Relaxed structures from a DFT study of one Ar atom in hydrogenated amorphous carbon (a-C:H) with 36% H (modelled as C96H54)

They can include metastable forms, forms that only their symmetry keeps from distorting, and reference structures, such as a clean host or a free molecule. Many lattices were held, and may come from another functional. Learned potentials proposed many of the starting structures, and made any amorphous part.

A cell of the film with one added Ar (1 Ar, 96 C and 54 H atoms), relaxed in r2SCAN+rVV10:
151
Lattice="10.7473 0.3536 -0.4012 0.3643 10.5451 0.0131 -0.4098 0.0125 10.3852" pbc="T T T"
C 9.973 5.806 -0.062
H 1.184 2.845 0.006
C 3.369 7.922 0.146
C 7.704 5.817 0.245
C 0.42 7.99 0.199
C 9.779 10.344 0.169
H 3.52 2.213 0.317
H 5.829 2.457 0.323
C 6.387 5.504 0.253
C 8.074 8.336 0.367
H 1.209 4.964 0.468
H 10.553 1.604 0.566
H 3.822 3.923 0.629
H 2.614 6.038 0.757
C 10.295 8.077 0.758
C 6.659 8.758 0.769
H 8.844 1.714 0.94
C 5.448 6.594 0.877
C 9.716 1.047 1.008
C 8.264 6.946 1.033
C 9.258 9.125 0.989
C 9.777 6.726 1.128
H 3.235 8.285 1.171
H 6.683 9.737 1.268
H 4.633 6.102 1.417
C 6.192 7.633 1.77
H 4.205 1.313 2.209
C 7.513 7.122 2.291
H 1.72 1.787 2.442
C 8.883 9.348 2.428
C 9.971 0.839 2.519
C 10.287 6.278 2.478
H 3.532 3.691 2.719
H 0.337 5.185 2.816
H 4.854 9.059 2.803
H 7.417 6.204 2.883
H 9.753 1.809 2.985
C 5.538 8.231 3.025
H 5.829 2.812 3.143
C 9.325 10.405 3.131
C 1.768 0.966 3.167
H 10.594 3.844 3.229
C 8.038 8.254 3.157
C 4.371 1.226 3.29
H 4.487 5.783 3.328
C 0.67 0.214 3.376
H 5.092 0.414 3.434
H 8.044 3.799 3.471
H 7.761 2.02 3.568
H 4.965 7.494 3.591
C 3.949 3.666 3.734
C 9.983 6.7 3.738
C 4.992 2.535 3.797
Ar 2.332 7.599 3.762
C 6.74 8.677 3.833
C 3.037 0.907 4.019
C 4.668 4.949 3.991
H 1.861 3.337 4.119
H 1.122 9.963 4.13
C 10.079 3.919 4.177
C 9.056 7.774 4.156
C 8.734 3.91 4.299
C 7.677 1.382 4.431
C 8.642 10.736 4.415
H 3.454 10.442 4.47
C 2.778 3.329 4.72
C 10.674 6.145 4.912
C 5.575 5.019 4.966
C 6.82 9.21 5.044
H 6.171 5.92 5.129
C 2.933 1.892 5.241
C 5.451 2.462 5.264
H 2.247 5.283 5.271
C 9.198 8.514 5.283
H 0.811 1.474 5.391
C 10.647 4.624 5.387
C 6.748 1.654 5.537
C 8.206 9.659 5.487
C 8.349 4.194 5.672
H 5.955 9.393 5.68
H 6.372 0.679 5.786
C 2.474 4.365 5.82
H 0.451 8.827 5.791
C 5.737 3.868 5.903
C 1.688 1.507 6.044
C 10.553 8.48 5.957
C 4.269 1.829 6.075
C 0.287 6.698 6.236
H 4.46 0.761 6.265
C 9.469 4.559 6.345
H 10.099 10.799 6.316
H 1.818 0.499 6.476
C 7.169 3.782 6.518
C 1.208 3.956 6.579
H 3.658 5.851 6.731
C 7.377 2.261 6.891
C 3.454 4.807 6.957
C 8.213 10.089 7.033
C 1.503 2.504 7.14
H 5.267 6.649 7.12
C 4.759 4.031 7.155
H 7.394 5.741 7.245
C 8.87 1.827 7.33
C 9.543 10.86 7.262
C 4.24 2.579 7.443
C 0.77 6.282 7.48
H 8.299 9.11 7.516
C 9.834 2.715 7.667
C 7.159 4.755 7.673
C 9.623 4.244 7.82
C 1.165 4.912 7.797
C 7.073 10.753 7.822
C 6.477 1.539 7.929
C -0.007 8.418 7.864
C 2.811 2.459 7.991
C 5.699 4.812 8.203
C 5.349 6.31 8.159
C 10.38 9.885 8.161
C 0.538 2.105 8.308
C 2.606 4.831 8.311
H 2.775 1.439 8.411
C 0.564 7.224 8.427
H 6.446 10.074 8.382
H 0.741 1.06 8.573
C 5.147 2.008 8.579
C 8.307 4.427 8.639
H 6.216 6.848 8.552
H 4.702 1.064 8.923
C 0.216 4.397 8.901
H 8.118 3.418 9.029
C 4.172 6.654 8.99
H 5.795 8.684 9.042
C 2.524 3.441 9.084
C 3.005 6.014 9.122
C 0.996 3.147 9.356
C 5.733 4.302 9.667
H 7.813 8.301 9.666
C 10.581 9.819 9.689
H 6.707 3.848 9.774
C 8.409 5.314 9.841
H 2.647 8.729 9.839
C 4.949 2.99 9.859
C 0.718 6.883 9.854
H 8.575 10.648 9.858
C 5.268 8.755 9.994
H 4.657 9.665 9.953
C 0.123 5.394 10.092
C 3.466 3.159 10.238
C 2.194 6.672 10.231
C 4.38 7.543 10.169
H 0.719 10.075 10.345

A cell of the film with one added Ar (1 Ar, 96 C and 54 H atoms), relaxed in r2SCAN+rVV10:
151
Lattice="10.7473 0.3536 -0.4012 0.3643 10.5451 0.0131 -0.4098 0.0125 10.3852" pbc="T T T"
C 3.889 3.297 -0.13
C 9.973 5.799 -0.055
H 1.179 2.86 0.017
C 3.372 7.878 0.15
C 0.409 7.982 0.205
C 9.751 10.328 0.189
H 5.804 2.478 0.35
C 6.396 5.488 0.257
C 7.71 5.807 0.254
C 8.073 8.316 0.384
Ar 2.832 0.344 0.459
H 3.516 2.522 0.533
H 3.906 4.211 0.476
H 1.205 4.958 0.466
H 10.549 1.573 0.596
H 2.609 5.994 0.741
C 10.291 8.066 0.77
C 6.653 8.732 0.771
C 5.45 6.566 0.882
C 9.714 1.016 1.041
H 8.847 1.692 0.999
C 9.247 9.106 1.009
C 9.779 6.714 1.14
C 8.264 6.929 1.05
H 3.226 8.237 1.174
H 6.66 9.716 1.26
H 4.638 6.071 1.423
C 6.183 7.609 1.776
H 4.215 1.318 2.248
C 7.503 7.1 2.305
C 8.869 9.324 2.448
C 9.99 0.783 2.548
C 10.301 6.281 2.487
H 1.587 1.86 2.693
H 3.536 3.666 2.729
H 0.364 5.202 2.829
H 4.865 9.072 2.774
H 7.404 6.181 2.894
H 9.815 1.755 3.025
C 5.515 8.223 3.02
H 5.828 2.794 3.167
H 10.587 3.853 3.224
C 8.018 8.232 3.174
C 9.319 10.374 3.156
C 1.739 0.936 3.264
C 4.371 1.215 3.323
C 0.695 0.093 3.361
H 4.446 5.779 3.356
H 5.093 0.403 3.459
H 8.041 3.782 3.476
H 7.777 2.005 3.591
H 4.897 7.512 3.579
C 3.945 3.648 3.748
C 9.986 6.7 3.744
C 4.991 2.523 3.824
C 6.716 8.654 3.846
H 1.194 9.708 3.933
C 4.651 4.939 4.006
C 3.04 0.881 4.059
H 1.858 3.317 4.137
C 10.078 3.918 4.175
C 9.039 7.754 4.172
C 8.733 3.901 4.301
C 8.629 10.712 4.434
C 7.676 1.365 4.45
H 3.475 10.418 4.511
C 2.777 3.311 4.734
C 10.683 6.145 4.913
C 5.566 5.011 4.975
H 6.151 5.917 5.142
C 6.797 9.191 5.056
C 2.935 1.878 5.269
C 5.45 2.453 5.285
H 2.249 5.27 5.265
C 9.179 8.493 5.301
H 0.813 1.454 5.419
C 10.647 4.623 5.386
C 8.183 9.637 5.503
C 6.746 1.643 5.556
C 8.349 4.183 5.675
H 5.932 9.382 5.689
H 6.368 0.67 5.807
C 2.474 4.355 5.822
H 0.422 8.837 5.787
C 5.737 3.86 5.913
C 10.543 8.478 5.96
C 1.69 1.497 6.072
C 4.27 1.822 6.101
C 0.293 6.701 6.235
H 4.462 0.756 6.297
C 9.469 4.554 6.345
H 10.073 10.79 6.323
H 1.82 0.493 6.513
C 7.17 3.775 6.524
C 1.204 3.952 6.581
H 3.657 5.844 6.725
C 7.373 2.256 6.907
C 3.452 4.802 6.956
C 8.189 10.081 7.049
H 5.269 6.635 7.121
C 1.503 2.504 7.158
C 4.759 4.027 7.165
H 7.394 5.738 7.242
C 8.863 1.821 7.346
C 9.523 10.851 7.271
C 4.238 2.58 7.463
C 0.765 6.282 7.481
H 8.275 9.105 7.54
C 9.831 2.709 7.677
C 7.162 4.753 7.673
C 9.622 4.241 7.821
C 1.157 4.912 7.794
C 7.052 10.751 7.841
C -0.019 8.414 7.867
C 6.468 1.54 7.951
C 2.812 2.464 8.013
C 5.705 4.805 8.206
C 5.349 6.296 8.16
C 10.351 9.873 8.164
C 0.537 2.106 8.322
C 2.595 4.831 8.298
H 2.776 1.445 8.428
C 0.554 7.22 8.43
H 6.423 10.075 8.402
H 0.74 1.061 8.588
C 5.138 2.015 8.604
C 8.309 4.428 8.639
H 6.214 6.833 8.554
C 0.211 4.398 8.9
H 4.693 1.072 8.951
H 8.121 3.419 9.028
C 4.171 6.631 8.989
H 5.848 8.582 9.046
C 2.52 3.46 9.092
C 2.997 6.004 9.109
C 0.993 3.154 9.366
C 5.757 4.295 9.668
H 7.82 8.281 9.685
C 10.538 9.805 9.69
H 6.728 3.837 9.771
C 8.411 5.31 9.845
H 2.644 8.666 9.831
C 4.948 3.015 9.875
C 0.712 6.876 9.857
H 4.705 9.616 9.865
H 8.535 10.644 9.896
C 5.29 8.702 9.975
C 0.118 5.39 10.094
C 2.191 6.643 10.227
C 4.384 7.508 10.172
H 0.656 10.074 10.336

A cell of the film with one added Ar (1 Ar, 96 C and 54 H atoms), relaxed in r2SCAN+rVV10:
151
Lattice="10.7473 0.3536 -0.4012 0.3643 10.5451 0.0131 -0.4098 0.0125 10.3852" pbc="T T T"
C 9.975 5.82 -0.073
H 1.186 2.859 -0.004
C 3.372 7.938 0.13
C 6.388 5.519 0.241
C 7.705 5.835 0.231
C 0.422 8.004 0.188
C 9.783 10.359 0.16
H 3.523 2.227 0.307
H 5.832 2.472 0.313
C 8.076 8.352 0.356
H 1.211 4.979 0.458
H 10.562 1.615 0.559
H 3.824 3.936 0.619
H 2.616 6.055 0.747
C 10.297 8.091 0.747
C 6.66 8.774 0.758
H 8.854 1.732 0.928
C 5.45 6.61 0.865
C 9.722 1.062 0.999
C 8.265 6.961 1.02
C 9.261 9.14 0.979
C 9.777 6.74 1.117
H 3.238 8.307 1.152
H 6.683 9.752 1.256
H 4.635 6.117 1.405
C 6.194 7.648 1.758
H 4.208 1.323 2.201
C 7.514 7.136 2.279
H 1.735 1.782 2.415
C 8.885 9.362 2.417
C 9.972 0.854 2.511
C 10.284 6.287 2.467
H 3.534 3.702 2.709
H 0.33 5.191 2.804
H 4.856 9.074 2.793
H 7.417 6.217 2.869
H 9.751 1.823 2.977
C 5.539 8.245 3.014
H 5.831 2.824 3.134
C 8.039 8.267 3.147
C 9.326 10.418 3.122
C 1.773 0.975 3.155
H 10.598 3.853 3.221
C 4.374 1.237 3.282
H 4.483 5.797 3.321
C 0.67 0.234 3.375
H 5.096 0.426 3.426
H 8.046 3.803 3.465
H 7.761 2.03 3.557
H 4.966 7.508 3.58
C 3.95 3.677 3.724
C 9.983 6.711 3.728
Ar 2.308 7.627 3.678
C 4.994 2.548 3.788
C 6.741 8.69 3.823
C 3.041 0.918 4.012
C 4.668 4.961 3.982
H 1.863 3.347 4.109
C 9.057 7.786 4.145
H 1.116 9.997 4.145
C 10.083 3.929 4.169
C 8.737 3.919 4.292
C 7.678 1.394 4.421
C 8.643 10.748 4.405
H 3.458 10.454 4.463
C 2.78 3.34 4.711
C 10.676 6.157 4.901
C 5.576 5.032 4.956
C 6.822 9.222 5.034
H 6.17 5.933 5.119
C 2.935 1.904 5.232
C 5.453 2.475 5.254
H 2.25 5.295 5.26
C 9.2 8.526 5.273
H 0.814 1.487 5.382
C 10.65 4.637 5.378
C 6.75 1.666 5.527
C 8.208 9.671 5.477
C 8.352 4.207 5.663
H 5.957 9.405 5.67
H 6.373 0.692 5.777
C 2.477 4.377 5.81
H 0.452 8.842 5.779
C 5.739 3.881 5.893
C 10.556 8.493 5.945
C 1.691 1.519 6.035
C 4.271 1.842 6.066
C 0.292 6.711 6.223
H 4.462 0.774 6.256
C 9.471 4.573 6.336
H 10.1 10.812 6.305
H 1.819 0.511 6.468
C 7.171 3.795 6.508
C 1.21 3.969 6.569
H 3.659 5.864 6.72
C 7.38 2.274 6.881
C 3.457 4.82 6.946
C 8.215 10.102 7.023
C 1.505 2.517 7.131
C 4.762 4.045 7.145
H 5.268 6.662 7.107
C 9.181 0.328 7.238
H 7.396 5.754 7.233
C 8.872 1.84 7.32
C 4.242 2.592 7.434
C 0.773 6.295 7.468
H 8.301 9.123 7.507
C 9.836 2.728 7.658
C 7.161 4.769 7.662
C 9.625 4.257 7.81
C 1.167 4.926 7.787
C 7.075 10.766 7.812
C 6.479 1.553 7.92
C -0.004 8.432 7.852
C 2.813 2.473 7.982
C 5.35 6.324 8.147
C 10.382 9.899 8.149
C 5.701 4.826 8.192
C 0.54 2.118 8.299
C 2.608 4.844 8.301
H 2.778 1.452 8.402
C 0.567 7.237 8.415
H 6.448 10.088 8.372
H 6.217 6.862 8.538
H 0.743 1.073 8.564
C 5.15 2.022 8.569
C 8.309 4.442 8.628
H 4.705 1.078 8.914
C 0.218 4.411 8.891
H 8.12 3.433 9.02
C 4.174 6.667 8.978
H 5.798 8.698 9.03
C 2.526 3.454 9.074
C 3.008 6.027 9.112
C 0.999 3.16 9.346
C 5.735 4.316 9.656
H 7.815 8.318 9.655
C 10.583 9.833 9.678
C 4.952 3.004 9.849
H 6.709 3.863 9.763
C 8.41 5.33 9.829
C 0.72 6.897 9.843
H 2.65 8.742 9.819
H 8.579 10.665 9.849
H 4.659 9.679 9.939
C 5.27 8.77 9.982
C 0.125 5.408 10.082
C 3.468 3.173 10.228
C 2.196 6.687 10.22
C 4.382 7.558 10.156
H 0.722 10.089 10.333

A cell of the film (96 C and 54 H atoms), relaxed in r2SCAN+rVV10:
150
Lattice="10.7473 0.3536 -0.4012 0.3643 10.5451 0.0131 -0.4098 0.0125 10.3852" pbc="T T T"
C 9.971 5.808 -0.064
H 1.183 2.846 0.002
C 7.703 5.816 0.246
C 3.366 7.911 0.168
C 0.417 7.992 0.197
C 9.773 10.343 0.171
H 3.518 2.214 0.313
H 5.828 2.457 0.32
C 6.386 5.501 0.255
C 8.068 8.332 0.372
H 1.204 4.965 0.465
H 10.541 1.604 0.572
H 3.821 3.923 0.626
H 2.605 6.023 0.754
C 10.29 8.078 0.753
C 6.654 8.753 0.778
C 5.447 6.587 0.882
C 9.714 1.037 1.019
H 8.837 1.699 0.978
C 8.262 6.942 1.038
C 9.253 9.122 0.99
C 9.777 6.727 1.127
H 3.235 8.25 1.202
H 6.68 9.729 1.28
H 4.633 6.091 1.421
C 6.187 7.625 1.778
H 4.2 1.328 2.204
C 7.509 7.115 2.298
C 8.881 9.341 2.431
C 9.997 0.806 2.524
C 10.303 6.292 2.474
H 1.648 1.847 2.571
H 3.531 3.697 2.718
H 0.36 5.207 2.811
H 4.871 9.083 2.784
H 7.416 6.197 2.889
H 9.816 1.776 3.003
C 5.526 8.237 3.026
H 5.829 2.824 3.141
C 9.334 10.391 3.137
C 1.766 0.952 3.193
H 10.592 3.859 3.223
C 8.031 8.249 3.163
C 0.706 0.133 3.334
C 4.375 1.235 3.283
H 5.1 0.426 3.417
H 4.446 5.804 3.354
H 8.044 3.794 3.473
H 7.776 2.013 3.563
H 4.915 7.525 3.59
C 3.946 3.671 3.734
C 9.998 6.713 3.734
C 4.993 2.544 3.795
C 6.732 8.671 3.841
C 3.048 0.901 4.021
C 4.653 4.96 3.999
H 1.197 9.787 3.969
H 1.86 3.34 4.123
C 10.08 3.929 4.173
C 9.055 7.771 4.159
C 8.735 3.915 4.298
C 7.683 1.378 4.427
C 8.645 10.73 4.417
H 3.478 10.437 4.472
C 2.779 3.329 4.72
C 10.691 6.156 4.905
C 5.567 5.028 4.968
H 6.15 5.934 5.141
C 6.818 9.206 5.051
C 2.936 1.891 5.239
C 5.454 2.467 5.26
H 2.253 5.285 5.266
C 9.199 8.51 5.288
H 0.814 1.47 5.384
C 10.65 4.635 5.383
C 6.751 1.656 5.532
C 8.205 9.655 5.49
C 8.351 4.2 5.67
H 5.955 9.392 5.689
H 6.374 0.682 5.782
C 2.477 4.367 5.818
H 0.445 8.842 5.784
C 5.738 3.873 5.9
C 1.689 1.507 6.04
C 10.559 8.487 5.954
C 4.272 1.832 6.073
C 0.304 6.709 6.23
H 4.465 0.765 6.264
C 9.47 4.569 6.342
H 10.097 10.801 6.315
H 1.817 0.5 6.474
C 7.17 3.786 6.516
C 1.209 3.961 6.576
H 3.658 5.854 6.731
C 7.378 2.265 6.887
C 3.455 4.81 6.956
C 8.212 10.091 7.035
C 1.503 2.507 7.136
H 5.264 6.657 7.126
C 4.76 4.035 7.154
H 7.392 5.746 7.243
C 8.87 1.831 7.327
C 9.543 10.863 7.26
C 4.241 2.582 7.441
C 0.775 6.288 7.478
H 8.299 9.113 7.521
C 9.834 2.72 7.662
C 7.159 4.76 7.671
C 9.623 4.249 7.816
C 1.166 4.916 7.795
C 7.073 10.756 7.823
C 6.477 1.543 7.926
C -0.002 8.424 7.862
C 2.811 2.462 7.987
C 5.699 4.815 8.203
C 5.347 6.314 8.164
C 10.38 9.889 8.159
C 0.537 2.109 8.303
C 2.606 4.833 8.31
H 2.775 1.441 8.406
C 0.566 7.228 8.426
H 6.447 10.079 8.385
H 0.739 1.063 8.569
C 5.147 2.011 8.575
C 8.306 4.432 8.636
H 6.214 6.851 8.558
H 4.702 1.066 8.918
C 0.215 4.401 8.897
H 8.118 3.422 9.025
C 4.17 6.655 8.996
C 2.523 3.442 9.081
C 3.003 6.014 9.124
H 5.783 8.691 9.052
C 0.996 3.149 9.352
C 5.733 4.301 9.665
H 7.803 8.296 9.67
C 10.576 9.821 9.689
H 6.708 3.847 9.771
C 8.407 5.316 9.839
C 4.949 2.99 9.856
C 0.716 6.885 9.853
H 2.64 8.733 9.88
H 8.569 10.652 9.862
C 5.26 8.755 10.007
H 4.646 9.663 9.974
C 0.12 5.396 10.089
C 3.465 3.16 10.235
C 2.19 6.666 10.235
C 4.376 7.539 10.179
H 0.712 10.079 10.348

A cell of the film with one added Ar (1 Ar, 96 C and 54 H atoms), relaxed in r2SCAN+rVV10:
151
Lattice="10.3163 0.1272 0.0438 0.1271 10.4999 -0.0639 0.0438 -0.0637 10.2282" pbc="T T T"
C 4.466 6.599 0.026
C 3.786 0.321 0.089
C 6.373 8.514 0.086
C 8.235 10.038 0.131
C 5.034 4.102 0.249
C 9.701 10.381 0.233
H 9.641 0.956 0.444
H 6.406 1.629 0.542
H 3.892 7.403 0.493
C 0.981 8.386 0.743
H 8.825 2.927 0.909
C 2.282 9.185 0.852
C 4.748 0.366 1.03
H 3.824 2.567 0.962
C 4.482 5.418 0.975
C 8.822 6.755 1.045
C 7.8 5.581 1.215
C 5.621 1.603 1.296
C 4.81 2.926 1.272
C 2.983 5.21 1.305
C 10.184 6.309 1.414
C 6.549 6.439 1.433
C 0.976 6.957 1.396
H 0.273 1.73 1.514
C 10.228 9.57 1.457
H 7.249 3.024 1.647
C 6.497 9.004 1.558
C 7.788 9.94 1.592
H 0.285 4.081 1.696
C 5.155 9.67 1.807
C 8.312 3.09 1.863
C 5.349 5.836 2.078
C 2.184 6.38 2.081
C 10.039 5.034 2.202
C 8.443 7.66 2.197
C 8.923 9.065 2.159
C 2.737 9.537 2.204
H 2.333 3.275 2.322
C 8.484 4.584 2.298
H 2.888 7.187 2.269
C 6.93 7.689 2.257
C 3.05 4.098 2.449
H 4.85 6.73 2.439
C 10.246 1.491 2.53
C 4.13 9.142 2.491
C 7.589 0.683 2.627
C 6.254 1.351 2.626
C 4.462 3.535 2.65
C 0.47 10.38 2.604
C 8.707 1.87 2.782
C 1.876 10.109 3.048
H 8.82 7.19 3.107
H 0.506 1.943 3.208
C 5.271 4.826 3.233
H 4.312 8.308 3.163
H 8.988 9.299 3.216
H 6.569 7.612 3.294
C 0.345 5.215 3.526
C 1.757 5.814 3.485
H 7.676 0.177 3.592
H 10.237 10.22 3.554
C 5.59 1.626 3.767
C 4.431 2.515 3.763
C 7.991 4.699 3.788
C 2.833 4.806 3.806
H 4.048 6.541 3.85
H 10.04 6.149 3.971
C 4.191 5.5 4.142
H 8.181 5.725 4.078
H 6.409 3.373 4.232
C 6.469 4.45 4.193
H 1.772 6.646 4.194
C 8.659 2.244 4.311
C 0.12 4.023 4.377
C 2.292 10.291 4.491
H 3.21 0.109 4.561
C 8.967 3.766 4.613
H 9.492 1.671 4.748
C 3.553 2.647 4.778
C 1.118 3.345 4.947
C 2.549 3.767 4.883
H 6.327 0.106 5.032
H 1.574 0.586 5.027
C 6.21 1.189 5.072
H 4.176 8.415 5.2
H 8.879 8.727 5.197
C 7.492 1.947 5.292
C 2.16 9.025 5.288
H 9.122 6.565 5.4
C 4.75 5.53 5.534
H 7.272 9.402 5.518
H 3.592 1.968 5.628
H 0.904 2.468 5.557
C 5.958 4.926 5.619
C 3.181 8.192 5.592
H 1.165 8.781 5.668
H 5.554 1.402 5.922
H 2.756 4.242 5.861
C 8.089 8.823 5.95
C 8.262 6.412 6.042
C 8.701 3.825 6.125
C 7.656 2.744 6.349
C 7.595 7.492 6.418
H 1.041 5.476 6.479
H 9.627 3.564 6.646
C 3.096 7.11 6.559
C 4.007 6.08 6.668
C 8.147 5.132 6.77
C 6.623 4.731 6.996
H 8.614 10.529 7.248
C 0.922 6.229 7.255
H 5.708 8.006 7.332
C 8.553 9.435 7.267
C 6.807 3.273 7.388
C 1.923 7.171 7.469
H 9.539 9.036 7.516
C 6.717 7.706 7.649
H 4.014 4.292 7.806
C 4.278 5.353 7.973
H 2.529 10.03 7.978
C 8.913 5.471 8.065
C 10.082 6.424 8.062
C 7.463 8.952 8.245
C 5.873 5.3 8.259
H 3.798 8.873 8.258
H 6.736 9.774 8.298
Ar 0.917 2.052 8.433
H 9.32 4.527 8.454
C 1.819 8.096 8.527
C 2.819 9.199 8.645
C 6.646 3.04 8.694
C 6.593 6.554 8.718
H 6.957 2.101 9.142
C 7.97 6.06 9.118
C 10.006 7.317 9.13
C 3.607 5.793 9.264
C 6.283 4.27 9.506
H 1.95 4.422 9.543
C 0.795 7.958 9.477
H 10.308 10.108 9.549
H 3.732 1.1 9.623
H 4.336 3.769 9.733
C 7.822 8.64 9.693
C 8.689 7.262 9.841
H 5.74 9.113 9.774
H 7.616 0.256 9.87
H 8.419 4.128 9.929
C 2.677 5.094 9.994
C 2.997 9.673 10.041
C 7.658 4.89 10.068
C 5.99 6.994 10.15

A cell of the film with one added Ar (1 Ar, 96 C and 54 H atoms), relaxed in r2SCAN+rVV10:
151
Lattice="10.3163 0.1272 0.0438 0.1271 10.4999 -0.0639 0.0438 -0.0637 10.2282" pbc="T T T"
C 4.459 6.598 0.013
C 6.37 8.518 0.081
C 8.241 10.03 0.134
C 3.701 0.339 0.173
C 5.037 4.101 0.233
C 9.708 10.371 0.242
H 9.646 0.947 0.449
H 6.361 1.599 0.494
H 3.88 7.399 0.478
C 0.963 8.366 0.768
H 3.818 2.586 0.95
H 8.857 2.935 0.904
C 2.258 9.157 0.892
C 4.48 5.416 0.96
C 8.816 6.749 1.049
C 4.713 0.364 1.055
C 7.794 5.578 1.213
C 5.603 1.598 1.276
C 4.81 2.93 1.255
C 2.981 5.205 1.292
C 10.176 6.297 1.415
C 6.543 6.44 1.426
C 0.966 6.944 1.403
H 0.295 1.708 1.509
C 10.222 9.561 1.474
H 7.267 3.006 1.613
C 6.49 9.004 1.556
C 7.787 9.938 1.591
H 0.283 4.072 1.695
C 8.325 3.087 1.849
C 5.147 9.662 1.812
C 5.343 5.839 2.065
C 2.182 6.372 2.071
C 10.037 5.025 2.198
C 8.436 7.656 2.2
C 8.914 9.061 2.167
C 2.726 9.507 2.241
H 2.337 3.275 2.317
C 8.482 4.579 2.292
H 2.885 7.181 2.25
C 6.924 7.687 2.253
C 3.053 4.1 2.437
H 4.839 6.731 2.422
C 10.26 1.484 2.528
C 4.13 9.13 2.51
C 7.596 0.69 2.613
C 6.266 1.363 2.591
C 4.465 3.542 2.632
C 0.466 10.371 2.621
C 8.723 1.872 2.772
H 8.809 7.185 3.11
C 1.868 10.092 3.079
H 0.521 1.941 3.201
C 5.273 4.832 3.222
H 4.328 8.3 3.183
H 8.971 9.295 3.225
H 6.558 7.609 3.287
C 0.35 5.215 3.519
C 1.761 5.814 3.476
H 7.662 0.192 3.585
H 10.219 10.226 3.567
C 5.609 1.647 3.729
C 4.437 2.52 3.734
C 7.996 4.7 3.781
C 2.837 4.808 3.796
H 4.048 6.545 3.842
H 10.045 6.149 3.963
C 4.193 5.504 4.133
H 8.186 5.728 4.066
H 6.41 3.379 4.221
C 6.471 4.455 4.184
H 1.777 6.649 4.182
C 8.682 2.254 4.299
C 0.132 4.028 4.372
C 2.282 10.293 4.519
H 3.201 0.112 4.584
C 8.982 3.774 4.605
H 9.516 1.683 4.736
C 3.557 2.643 4.747
C 1.128 3.35 4.945
C 2.558 3.765 4.868
H 1.564 0.593 5.046
C 6.223 1.251 5.037
H 6.27 0.161 5.092
H 4.166 8.42 5.215
H 8.863 8.745 5.184
C 7.519 1.966 5.269
C 2.153 9.035 5.327
H 9.121 6.581 5.389
C 4.75 5.534 5.527
H 7.268 9.432 5.537
H 3.588 1.956 5.587
H 0.914 2.479 5.565
C 5.959 4.93 5.609
C 3.175 8.199 5.618
H 1.161 8.794 5.715
H 5.574 1.587 5.83
H 2.778 4.234 5.847
C 8.084 8.837 5.948
C 8.263 6.425 6.033
C 8.718 3.837 6.118
C 7.678 2.753 6.336
C 7.59 7.501 6.409
H 1.041 5.479 6.482
H 9.645 3.585 6.642
C 3.096 7.111 6.578
C 4.007 6.079 6.666
C 8.151 5.142 6.759
C 6.628 4.736 6.984
C 0.921 6.224 7.265
H 5.713 8.024 7.338
C 8.574 9.423 7.269
H 8.649 10.517 7.264
C 6.824 3.279 7.374
C 1.924 7.161 7.493
H 9.557 9.008 7.501
Ar 4.621 0.582 7.565
C 6.721 7.711 7.646
H 4.023 4.282 7.793
C 4.281 5.344 7.964
H 2.445 10.008 8.027
C 8.907 5.472 8.061
C 10.079 6.418 8.068
C 5.876 5.3 8.249
C 7.484 8.943 8.248
H 3.75 8.884 8.296
H 6.773 9.772 8.304
H 9.307 4.523 8.445
C 1.807 8.073 8.564
C 6.669 3.048 8.681
C 6.59 6.556 8.712
C 2.773 9.192 8.692
H 6.992 2.113 9.131
C 7.964 6.06 9.116
C 9.997 7.304 9.141
C 3.605 5.782 9.251
C 6.29 4.27 9.495
H 1.959 4.393 9.53
C 0.78 7.937 9.502
H 10.321 10.095 9.562
H 4.344 3.766 9.713
C 7.827 8.633 9.697
H 3.567 1.162 9.79
C 8.682 7.254 9.846
H 5.743 9.125 9.768
H 7.627 0.249 9.868
H 8.421 4.132 9.927
C 2.676 5.079 9.981
C 7.657 4.891 10.064
C 5.983 6.997 10.14
C 2.95 9.668 10.089
